Relaxed surfaces of La4S3I (P63/mmc)

Miller indices refer to the conventional cell with roughly a = 4.2 Å, c = 29.3 Å. A slab's termination, or an adsorbate's site, needn't be the most stable one. Unless it was free, the lattice is the bulk crystal's, which may come from another functional.

A (0001) slab with I beyond the crystal's formula (I3La8S6), relaxed in r2SCAN:
17
Lattice="4.174 0 0 -2.087 3.6148 0 0 0 45.0072" pbc="T T F"
I 2.087 1.205 8
La 0 0 10.2
S 0 2.41 11.783
La 2.087 1.205 13.414
S 0 0 15.174
La 0 2.41 16.911
S 2.087 1.205 18.535
La 0 0 20.116
I 0 2.41 22.504
La 0 0 24.891
S 2.087 1.205 26.472
La 0 2.41 28.096
S 0 0 29.833
La 2.087 1.205 31.593
S 0 2.41 33.224
La 0 0 34.808
I 2.087 1.205 37.007

A (0001) slab with ILa4 beyond the crystal's formula (I3La12S6), relaxed in r2SCAN:
21
Lattice="4.174 0 0 -2.087 3.6148 0 0 0 56.1907" pbc="T T F"
La 2.087 1.205 8.112
La 0 0 10.937
I 2.087 1.205 13.429
La 0 0 15.814
S 0 2.41 17.379
La 2.087 1.205 19.005
S 0 0 20.756
La 0 2.41 22.504
S 2.087 1.205 24.129
La 0 0 25.71
I 0 2.41 28.095
La 0 0 30.481
S 2.087 1.205 32.062
La 0 2.41 33.686
S 0 0 35.434
La 2.087 1.205 37.186
S 0 2.41 38.812
La 0 0 40.377
I 2.087 1.205 42.762
La 0 0 45.253
La 2.087 1.205 48.078
